Relaxed structures from a DFT study of atomic H adsorbed on Al-terminated θ-CuAl2(001) precovered with 4.8 N(CH3)2 per nm²

They can include metastable forms and reference structures, such as a clean host or a free molecule. Learned potentials proposed many of the starting structures, and made any amorphous part.

A slab (Al64C14Cu24H43N7), relaxed in rev-vdW-DF2 with the first 48 atoms held:
152
Lattice="12.0884 0 0 0 12.0884 0 0 0 25" pbc="T T F"
Al 3.979 0.957 6
Al 10.023 0.957 6
Al 0.957 2.065 6
Al 7.001 2.065 6
Al 5.088 3.979 6
Al 11.132 3.979 6
Al 2.065 5.088 6
Al 8.11 5.088 6
Al 3.979 7.001 6
Al 10.023 7.001 6
Al 0.957 8.11 6
Al 7.001 8.11 6
Al 5.088 10.023 6
Al 11.132 10.023 6
Al 2.065 11.132 6
Al 8.11 11.132 6
Cu 0 0 7.218
Cu 6.044 0 7.218
Cu 3.022 3.022 7.218
Cu 9.066 3.022 7.218
Cu 0 6.044 7.218
Cu 6.044 6.044 7.218
Cu 3.022 9.066 7.218
Cu 9.066 9.066 7.218
Al 2.065 0.957 8.435
Al 8.11 0.957 8.435
Al 5.088 2.065 8.435
Al 11.132 2.065 8.435
Al 0.957 3.979 8.435
Al 7.001 3.979 8.435
Al 3.979 5.088 8.435
Al 10.023 5.088 8.435
Al 2.065 7.001 8.435
Al 8.11 7.001 8.435
Al 5.088 8.11 8.435
Al 11.132 8.11 8.435
Al 0.957 10.023 8.435
Al 7.001 10.023 8.435
Al 3.979 11.132 8.435
Al 10.023 11.132 8.435
Cu 0 0 9.653
Cu 6.044 0 9.653
Cu 3.022 3.022 9.653
Cu 9.066 3.022 9.653
Cu 0 6.044 9.653
Cu 6.044 6.044 9.653
Cu 3.022 9.066 9.653
Cu 9.066 9.066 9.653
Al 11.148 3.928 10.681
Al 7.002 8.147 10.714
Al 0.939 8.153 10.683
Al 11.161 10.043 10.742
Al 10.075 0.983 10.846
Al 0.977 2.032 10.784
Al 6.948 2.061 10.758
Al 5.067 3.96 10.763
Al 3.912 6.965 10.788
Al 5.113 10.063 10.758
Al 8.123 11.117 10.825
Al 2.084 11.175 10.812
Al 3.994 1.029 10.893
Al 2.023 5.094 10.863
Al 8.117 5.101 10.887
Al 10.022 6.978 10.871
Cu 8.992 3.019 12.143
Cu 0.007 6.05 12.123
Cu 3.048 9.118 12.097
Cu 6.066 0.019 12.194
Cu 0.042 0.055 12.185
Cu 2.96 3.059 12.167
Cu 6.034 5.984 12.204
Cu 9.061 9.061 12.159
Al 5.3 8.271 12.756
Al 8.256 0.841 12.893
Al 0.586 3.657 12.91
Al 6.676 3.663 12.915
Al 11.378 8.382 12.873
Al 3.909 11.222 12.914
Al 3.763 5.255 12.976
Al 8.198 6.971 13.05
Al 10.171 4.892 13.11
Al 10.125 11.114 13.056
Al 1.845 7.352 13.154
Al 1.971 0.978 13.359
Al 1.177 10.253 13.468
Al 7.36 10.307 13.531
Al 4.477 1.746 13.645
Al 10.742 1.915 13.756
H 6.01 9.099 13.995
N 9.237 5.964 14.515
N 2.887 6.339 14.529
N 5.868 2.811 14.605
H 7.622 4.639 14.786
H 4.275 7.947 14.848
H 7.096 1.073 14.891
H 1.167 5.147 14.949
H 10.874 7.312 14.87
N 3.011 1.421 15.063
H 2.136 3.327 15.121
H 4.379 4.256 15.075
C 3.928 7.025 15.338
N 1.213 10.462 15.316
C 6.834 2.015 15.402
C 8.312 5.232 15.398
C 10.169 6.673 15.425
N 7.536 10.49 15.377
H 11.534 11.586 15.426
C 5.24 3.76 15.549
C 1.93 5.73 15.486
H 4.807 6.386 15.508
H 9.387 9.509 15.537
N 10.474 1.953 15.606
H 7.76 2.574 15.596
H 2.967 9.366 15.627
H 5.648 11.36 15.575
H 3.655 11.552 15.566
H 9.221 0.251 15.801
C 2.326 2.491 15.798
H 11.633 3.696 15.883
H 5.943 4.53 15.896
H 7.719 5.939 16.008
H 10.766 5.943 16
C 0.06 10.918 16.047
C 3.327 0.387 16.059
H 8.855 4.552 16.072
H 1.409 6.524 16.051
H 9.614 7.304 16.134
C 2.018 9.593 16.13
C 8.483 9.71 16.132
H 1.362 2.119 16.179
H 2.446 5.085 16.213
C 6.357 10.759 16.159
H 3.517 7.319 16.315
C 9.732 1.007 16.418
H 6.383 1.726 16.367
H 4.872 3.22 16.435
H 1.505 8.629 16.363
H 11.502 10.082 16.401
C 11.055 2.961 16.466
H 8.057 8.727 16.453
H 5.822 9.829 16.478
H 2.443 0.153 16.671
H 4.131 0.739 16.735
H 2.909 2.845 16.667
H 8.96 1.52 17.033
H 10.276 3.512 17.039
H 0.354 11.492 16.954
H 10.387 0.481 17.143
H 2.261 10.054 17.112
H 8.797 10.233 17.061
H 6.599 11.32 17.088
H 11.729 2.522 17.235

A slab (Al64C14Cu24H43N7), relaxed in rev-vdW-DF2 with the first 48 atoms held:
152
Lattice="12.0884 0 0 0 12.0884 0 0 0 25" pbc="T T F"
Al 3.979 0.957 6
Al 10.023 0.957 6
Al 0.957 2.065 6
Al 7.001 2.065 6
Al 5.088 3.979 6
Al 11.132 3.979 6
Al 2.065 5.088 6
Al 8.11 5.088 6
Al 3.979 7.001 6
Al 10.023 7.001 6
Al 0.957 8.11 6
Al 7.001 8.11 6
Al 5.088 10.023 6
Al 11.132 10.023 6
Al 2.065 11.132 6
Al 8.11 11.132 6
Cu 0 0 7.218
Cu 6.044 0 7.218
Cu 3.022 3.022 7.218
Cu 9.066 3.022 7.218
Cu 0 6.044 7.218
Cu 6.044 6.044 7.218
Cu 3.022 9.066 7.218
Cu 9.066 9.066 7.218
Al 2.065 0.957 8.435
Al 8.11 0.957 8.435
Al 5.088 2.065 8.435
Al 11.132 2.065 8.435
Al 0.957 3.979 8.435
Al 7.001 3.979 8.435
Al 3.979 5.088 8.435
Al 10.023 5.088 8.435
Al 2.065 7.001 8.435
Al 8.11 7.001 8.435
Al 5.088 8.11 8.435
Al 11.132 8.11 8.435
Al 0.957 10.023 8.435
Al 7.001 10.023 8.435
Al 3.979 11.132 8.435
Al 10.023 11.132 8.435
Cu 0 0 9.653
Cu 6.044 0 9.653
Cu 3.022 3.022 9.653
Cu 9.066 3.022 9.653
Cu 0 6.044 9.653
Cu 6.044 6.044 9.653
Cu 3.022 9.066 9.653
Cu 9.066 9.066 9.653
Al 9.95 0.946 10.723
Al 3.969 0.991 10.7
Al 8.091 5.068 10.727
Al 9.995 6.949 10.684
Al 3.985 6.958 10.696
Al 8.09 11.144 10.677
Al 0.927 2.055 10.789
Al 6.994 2.095 10.822
Al 2.105 5.078 10.785
Al 6.956 8.134 10.84
Al 11.15 9.945 10.849
Al 2.018 11.152 10.836
Al 5.04 3.974 10.884
Al 11.092 4.031 10.87
Al 0.967 8.118 10.885
Al 5.051 10.086 10.922
Cu 9.01 9.021 12.095
Cu 11.951 12.039 12.065
Cu 6.069 0.111 12.166
Cu 3.015 2.937 12.158
Cu 9.064 3.091 12.157
Cu 5.962 6.05 12.199
Cu 0.134 6.062 12.203
Cu 2.996 9.136 12.284
Al 9.706 11.323 12.849
Al 0.875 3.808 12.931
Al 6.948 3.924 12.946
Al 2.479 6.749 12.913
Al 8.386 6.664 12.87
Al 3.762 11.633 12.913
Al 11.06 2.072 12.995
Al 11.042 8.043 13.05
Al 5.2 8.231 12.966
Al 7.14 10.274 13.119
Al 1.632 1.019 13.446
Al 5.067 2.008 13.367
Al 7.974 1.241 13.54
Al 4.293 4.491 13.64
Al 10.38 5.044 13.684
H 1.982 9.668 13.675
Al 0.556 10.559 13.823
N 6.133 9.215 14.513
N 3.184 5.836 14.61
N 11.65 9.049 14.705
H 7.923 8.118 14.832
H 4.196 10.046 14.803
H 1.357 7.95 14.947
H 1.831 4.233 15.003
H 4.85 7.081 14.99
N 4.646 3.061 15.099
H 9.808 10.077 15.064
H 11.051 0.6 15.189
N 0.981 11.987 15.163
H 2.695 2.243 15.329
N 8.104 1.214 15.398
C 2.115 5.213 15.421
C 7.065 8.497 15.407
C 5.129 9.894 15.368
H 6.611 3.788 15.492
H 1.209 5.826 15.46
C 3.957 6.711 15.512
C 0.465 8.215 15.53
H 7.486 11.307 15.531
H 9.063 3.077 15.588
N 10.433 5.056 15.554
C 10.511 9.409 15.585
H 8.689 6.229 15.678
H 5.481 10.869 15.737
H 2.946 11.411 15.698
H 12.031 7.294 15.844
C 11.907 0.468 15.872
C 3.598 2.446 15.928
H 12.014 3.7 15.865
H 3.362 7.571 15.863
H 6.577 7.645 15.912
H 9.965 8.504 15.899
C 5.742 3.381 16.031
C 7.799 0.051 16.183
C 8.771 2.209 16.198
H 7.454 9.176 16.186
H 4.889 9.261 16.24
C 1.984 11.629 16.18
H 0.069 1.449 16.312
H 3.964 1.492 16.344
C 9.408 5.718 16.336
C 11.322 4.335 16.437
H 4.303 6.145 16.395
H 0.789 8.759 16.435
H 2.465 5.033 16.45
H 10.874 9.918 16.494
H 6.07 2.479 16.573
H 9.688 1.796 16.668
H 11.577 11.897 16.696
H 3.312 3.089 16.78
H 5.411 4.13 16.776
H 1.668 10.745 16.766
H 8.682 11.787 16.765
H 6.985 0.226 16.925
H 2.131 0.368 16.896
H 8.143 2.573 17.041
H 8.837 5.001 16.966
H 9.838 6.473 17.034
H 10.765 3.675 17.133
H 11.92 5.019 17.082

A slab (Al64C14Cu24H43N7), relaxed in rev-vdW-DF2 with the first 48 atoms held:
152
Lattice="12.0884 0 0 0 12.0884 0 0 0 25" pbc="T T F"
Al 3.979 0.957 6
Al 10.023 0.957 6
Al 0.957 2.065 6
Al 7.001 2.065 6
Al 5.088 3.979 6
Al 11.132 3.979 6
Al 2.065 5.088 6
Al 8.11 5.088 6
Al 3.979 7.001 6
Al 10.023 7.001 6
Al 0.957 8.11 6
Al 7.001 8.11 6
Al 5.088 10.023 6
Al 11.132 10.023 6
Al 2.065 11.132 6
Al 8.11 11.132 6
Cu 0 0 7.218
Cu 6.044 0 7.218
Cu 3.022 3.022 7.218
Cu 9.066 3.022 7.218
Cu 0 6.044 7.218
Cu 6.044 6.044 7.218
Cu 3.022 9.066 7.218
Cu 9.066 9.066 7.218
Al 2.065 0.957 8.435
Al 8.11 0.957 8.435
Al 5.088 2.065 8.435
Al 11.132 2.065 8.435
Al 0.957 3.979 8.435
Al 7.001 3.979 8.435
Al 3.979 5.088 8.435
Al 10.023 5.088 8.435
Al 2.065 7.001 8.435
Al 8.11 7.001 8.435
Al 5.088 8.11 8.435
Al 11.132 8.11 8.435
Al 0.957 10.023 8.435
Al 7.001 10.023 8.435
Al 3.979 11.132 8.435
Al 10.023 11.132 8.435
Cu 0 0 9.653
Cu 6.044 0 9.653
Cu 3.022 3.022 9.653
Cu 9.066 3.022 9.653
Cu 0 6.044 9.653
Cu 6.044 6.044 9.653
Cu 3.022 9.066 9.653
Cu 9.066 9.066 9.653
Al 11.146 3.931 10.686
Al 0.938 8.155 10.685
Al 7.003 8.15 10.7
Al 11.156 10.047 10.745
Al 5.112 10.063 10.745
Al 0.974 2.035 10.788
Al 6.954 2.051 10.768
Al 5.073 3.953 10.761
Al 3.908 6.96 10.78
Al 8.111 11.102 10.846
Al 2.08 11.176 10.813
Al 3.995 1.028 10.887
Al 10.071 0.976 10.855
Al 2.023 5.097 10.855
Al 8.12 5.096 10.879
Al 10.025 6.979 10.871
Cu 8.994 3.014 12.147
Cu 0.009 6.065 12.125
Cu 3.047 9.12 12.095
Cu 6.077 0.008 12.202
Cu 0.037 0.066 12.194
Cu 2.965 3.061 12.16
Cu 6.03 5.975 12.196
Cu 9.059 9.055 12.163
Al 5.303 8.269 12.727
Al 8.268 0.827 12.913
Al 0.618 3.692 12.898
Al 6.685 3.661 12.919
Al 11.38 8.394 12.88
Al 3.916 11.222 12.899
Al 3.767 5.254 12.97
Al 8.194 6.952 13.021
Al 10.183 4.884 13.123
Al 10.136 11.096 13.081
Al 1.85 7.359 13.16
Al 1.987 0.97 13.354
Al 1.175 10.262 13.472
Al 4.486 1.76 13.628
Al 7.399 10.287 13.62
Al 10.783 1.97 13.731
H 6.016 9.114 13.938
N 9.227 5.965 14.502
N 2.903 6.339 14.525
N 5.875 2.799 14.607
H 7.626 4.626 14.796
H 10.939 7.215 14.831
H 4.326 7.918 14.831
H 7.026 1.01 14.914
H 1.187 5.144 14.943
N 3.04 1.418 15.052
H 4.39 4.247 15.075
H 2.032 3.261 15.154
C 3.947 7.017 15.336
N 1.272 10.507 15.316
C 6.834 1.984 15.397
C 8.282 5.271 15.393
C 10.11 6.756 15.392
H 7.792 2.507 15.534
C 1.958 5.716 15.483
H 4.806 6.359 15.535
N 7.453 10.326 15.478
H 3.814 11.589 15.505
H 11.626 11.677 15.469
N 10.538 2.069 15.584
C 5.241 3.74 15.554
H 2.998 9.357 15.575
H 5.355 10.385 15.616
H 9.522 10.014 15.717
H 9.286 0.39 15.81
C 2.308 2.435 15.816
H 11.686 3.826 15.805
H 5.945 4.503 15.92
H 7.653 6 15.937
H 9.547 7.552 15.9
C 3.453 0.396 16.024
H 8.811 4.643 16.128
H 1.443 6.5 16.068
C 2.071 9.611 16.106
C 0.157 11.004 16.079
H 1.385 1.993 16.225
H 2.479 5.056 16.191
H 10.561 6.098 16.156
H 3.527 7.342 16.3
H 1.535 8.66 16.349
C 8.594 10.031 16.308
C 6.239 10.264 16.257
C 9.808 1.14 16.42
H 6.412 1.755 16.39
C 11.117 3.104 16.411
H 4.858 3.193 16.429
H 11.594 10.187 16.469
H 2.614 0.107 16.674
H 4.269 0.783 16.666
H 2.891 2.828 16.669
H 8.489 9.041 16.809
H 6.133 9.288 16.787
H 9.05 1.661 17.045
H 10.336 3.666 16.971
H 6.201 11.054 17.038
H 0.496 11.581 16.969
H 10.471 0.608 17.134
H 2.357 10.057 17.083
H 8.726 10.771 17.127
H 11.797 2.694 17.19

A slab (Al64C14Cu24H43N7), relaxed in rev-vdW-DF2 with the first 48 atoms held:
152
Lattice="12.0884 0 0 0 12.0884 0 0 0 25" pbc="T T F"
Al 3.979 0.957 6
Al 10.023 0.957 6
Al 0.957 2.065 6
Al 7.001 2.065 6
Al 5.088 3.979 6
Al 11.132 3.979 6
Al 2.065 5.088 6
Al 8.11 5.088 6
Al 3.979 7.001 6
Al 10.023 7.001 6
Al 0.957 8.11 6
Al 7.001 8.11 6
Al 5.088 10.023 6
Al 11.132 10.023 6
Al 2.065 11.132 6
Al 8.11 11.132 6
Cu 0 0 7.218
Cu 6.044 0 7.218
Cu 3.022 3.022 7.218
Cu 9.066 3.022 7.218
Cu 0 6.044 7.218
Cu 6.044 6.044 7.218
Cu 3.022 9.066 7.218
Cu 9.066 9.066 7.218
Al 2.065 0.957 8.435
Al 8.11 0.957 8.435
Al 5.088 2.065 8.435
Al 11.132 2.065 8.435
Al 0.957 3.979 8.435
Al 7.001 3.979 8.435
Al 3.979 5.088 8.435
Al 10.023 5.088 8.435
Al 2.065 7.001 8.435
Al 8.11 7.001 8.435
Al 5.088 8.11 8.435
Al 11.132 8.11 8.435
Al 0.957 10.023 8.435
Al 7.001 10.023 8.435
Al 3.979 11.132 8.435
Al 10.023 11.132 8.435
Cu 0 0 9.653
Cu 6.044 0 9.653
Cu 3.022 3.022 9.653
Cu 9.066 3.022 9.653
Cu 0 6.044 9.653
Cu 6.044 6.044 9.653
Cu 3.022 9.066 9.653
Cu 9.066 9.066 9.653
Al 11.148 3.929 10.681
Al 7.002 8.148 10.712
Al 0.939 8.154 10.683
Al 11.161 10.043 10.742
Al 10.075 0.983 10.847
Al 0.977 2.032 10.784
Al 6.948 2.061 10.758
Al 5.067 3.96 10.763
Al 3.913 6.965 10.788
Al 5.112 10.064 10.758
Al 8.122 11.116 10.826
Al 2.084 11.175 10.811
Al 3.994 1.03 10.892
Al 2.023 5.095 10.862
Al 8.117 5.101 10.886
Al 10.023 6.979 10.871
Cu 8.992 3.018 12.143
Cu 0.008 6.052 12.124
Cu 3.05 9.12 12.097
Cu 6.067 0.018 12.194
Cu 0.043 0.054 12.185
Cu 2.959 3.061 12.165
Cu 6.034 5.983 12.204
Cu 9.062 9.062 12.16
Al 5.303 8.272 12.754
Al 8.257 0.841 12.895
Al 0.586 3.66 12.909
Al 6.677 3.662 12.916
Al 11.38 8.385 12.874
Al 3.908 11.225 12.914
Al 3.764 5.255 12.975
Al 8.198 6.972 13.048
Al 10.17 4.893 13.109
Al 10.126 11.115 13.057
Al 1.847 7.354 13.153
Al 1.97 0.981 13.358
Al 1.181 10.254 13.472
Al 7.364 10.307 13.537
Al 4.474 1.75 13.644
Al 10.745 1.917 13.756
H 6.012 9.1 13.994
N 9.235 5.964 14.514
N 2.89 6.341 14.527
N 5.867 2.809 14.606
H 7.611 4.65 14.785
H 4.273 7.954 14.845
H 7.086 1.065 14.893
H 10.887 7.293 14.865
H 1.166 5.156 14.951
N 3.007 1.429 15.062
H 2.126 3.332 15.117
H 4.385 4.262 15.077
C 3.934 7.028 15.333
N 1.219 10.461 15.32
C 6.831 2.01 15.402
C 8.305 5.239 15.396
C 10.167 6.674 15.422
N 7.537 10.489 15.382
H 11.533 11.575 15.431
C 1.933 5.736 15.487
H 4.817 6.391 15.494
H 9.407 9.545 15.546
N 10.478 1.963 15.606
H 7.76 2.565 15.592
C 5.24 3.757 15.552
H 2.981 9.376 15.632
H 5.627 11.313 15.575
H 3.654 11.562 15.567
H 9.226 0.262 15.804
C 2.318 2.497 15.795
H 11.632 3.71 15.877
H 5.946 4.521 15.908
H 7.716 5.949 16.006
H 10.747 5.946 16.015
C 3.328 0.398 16.059
H 8.843 4.555 16.072
H 1.416 6.532 16.052
H 9.613 7.325 16.115
C 2.031 9.599 16.135
C 8.502 9.738 16.143
C 0.066 10.914 16.053
H 1.355 2.123 16.176
H 2.447 5.089 16.213
C 6.352 10.737 16.165
H 3.528 7.316 16.314
C 9.738 1.017 16.42
H 6.382 1.726 16.369
H 4.864 3.214 16.433
H 1.524 8.632 16.372
H 11.515 10.075 16.414
C 11.054 2.976 16.462
H 8.095 8.752 16.479
H 5.843 9.797 16.494
H 2.445 0.164 16.674
H 4.133 0.751 16.732
H 2.899 2.855 16.663
H 8.968 1.531 17.036
H 10.274 3.527 17.033
H 0.36 11.495 16.957
H 10.396 0.492 17.144
H 2.273 10.064 17.116
H 8.811 10.278 17.063
H 6.581 11.314 17.086
H 11.729 2.542 17.234

A slab (Al64C14Cu24H42N7), relaxed in rev-vdW-DF2 with the first 48 atoms held:
151
Lattice="12.0884 0 0 0 12.0884 0 0 0 25" pbc="T T F"
Al 3.979 0.957 6
Al 10.023 0.957 6
Al 0.957 2.065 6
Al 7.001 2.065 6
Al 5.088 3.979 6
Al 11.132 3.979 6
Al 2.065 5.088 6
Al 8.11 5.088 6
Al 3.979 7.001 6
Al 10.023 7.001 6
Al 0.957 8.11 6
Al 7.001 8.11 6
Al 5.088 10.023 6
Al 11.132 10.023 6
Al 2.065 11.132 6
Al 8.11 11.132 6
Cu 0 0 7.218
Cu 6.044 0 7.218
Cu 3.022 3.022 7.218
Cu 9.066 3.022 7.218
Cu 0 6.044 7.218
Cu 6.044 6.044 7.218
Cu 3.022 9.066 7.218
Cu 9.066 9.066 7.218
Al 2.065 0.957 8.435
Al 8.11 0.957 8.435
Al 5.088 2.065 8.435
Al 11.132 2.065 8.435
Al 0.957 3.979 8.435
Al 7.001 3.979 8.435
Al 3.979 5.088 8.435
Al 10.023 5.088 8.435
Al 2.065 7.001 8.435
Al 8.11 7.001 8.435
Al 5.088 8.11 8.435
Al 11.132 8.11 8.435
Al 0.957 10.023 8.435
Al 7.001 10.023 8.435
Al 3.979 11.132 8.435
Al 10.023 11.132 8.435
Cu 0 0 9.653
Cu 6.044 0 9.653
Cu 3.022 3.022 9.653
Cu 9.066 3.022 9.653
Cu 0 6.044 9.653
Cu 6.044 6.044 9.653
Cu 3.022 9.066 9.653
Cu 9.066 9.066 9.653
Al 9.948 0.949 10.72
Al 3.944 0.963 10.729
Al 8.094 5.07 10.716
Al 10.003 6.947 10.693
Al 3.992 6.974 10.712
Al 8.088 11.143 10.675
Al 0.914 2.066 10.775
Al 6.982 2.084 10.815
Al 2.113 5.093 10.795
Al 11.147 9.971 10.827
Al 5.041 3.978 10.874
Al 11.084 4.037 10.864
Al 0.981 8.143 10.868
Al 6.982 8.128 10.863
Al 5.057 10.073 10.901
Al 1.992 11.128 10.866
Cu 3.012 2.972 12.147
Cu 9.054 3.069 12.146
Cu 9.055 9 12.112
Cu 11.957 12.065 12.067
Cu 6.045 0.097 12.173
Cu 0.141 6.057 12.182
Cu 5.972 6.058 12.205
Cu 2.935 9.19 12.318
Al 9.722 11.323 12.831
Al 0.864 3.813 12.924
Al 6.937 3.907 12.918
Al 8.427 6.623 12.876
Al 2.461 6.82 12.924
Al 3.761 11.524 12.923
Al 11.054 2.069 13.002
Al 11.204 8.133 12.972
Al 5.192 8.256 12.961
Al 7.169 10.276 13.118
Al 1.698 1.071 13.397
Al 5.023 1.994 13.367
Al 7.955 1.227 13.527
Al 4.292 4.518 13.619
Al 0.96 10.52 13.619
Al 10.413 5.029 13.698
N 6.169 9.209 14.51
N 3.17 5.861 14.589
N 11.935 9.112 14.591
H 7.979 8.129 14.787
H 1.573 7.93 14.898
H 4.241 10.037 14.86
H 1.887 4.206 15.013
H 4.877 7.045 14.994
H 10.184 10.304 14.975
H 11.197 0.442 15.106
N 4.668 3.106 15.089
N 1.18 11.997 15.068
H 1.141 5.778 15.313
N 8.127 1.203 15.38
H 2.728 2.277 15.377
H 6.649 3.824 15.435
C 2.086 5.228 15.377
C 7.117 8.476 15.378
C 5.19 9.883 15.396
C 3.976 6.687 15.513
C 0.677 8.244 15.451
C 10.801 9.528 15.456
H 7.573 11.276 15.529
H 9.045 3.093 15.551
N 10.502 5.067 15.564
H 8.824 6.33 15.687
H 10.148 8.665 15.675
H 3.181 11.616 15.654
C 12.066 0.391 15.781
H 0.106 7.356 15.773
H 5.555 10.856 15.762
H 12.023 3.644 15.877
H 3.413 7.554 15.896
H 6.645 7.603 15.861
C 3.63 2.529 15.957
C 5.79 3.42 15.993
C 2.184 11.699 16.105
C 7.893 0.025 16.171
H 0.155 1.399 16.197
C 8.812 2.205 16.157
H 7.502 9.14 16.173
C 9.521 5.792 16.347
H 4.972 9.247 16.271
H 4.013 1.608 16.429
C 11.361 4.312 16.449
H 2.374 5.141 16.437
H 4.311 6.084 16.375
H 1.009 8.79 16.354
H 11.173 9.921 16.415
H 6.129 2.514 16.524
H 9.769 1.81 16.564
H 1.95 10.755 16.632
H 11.805 11.82 16.626
H 5.482 4.17 16.747
H 8.813 11.782 16.706
H 3.339 3.216 16.772
H 2.213 0.407 16.868
H 7.112 0.174 16.952
H 8.224 2.536 17.043
H 8.919 5.113 16.991
H 9.996 6.534 17.028
H 10.777 3.68 17.149
H 11.989 4.972 17.088
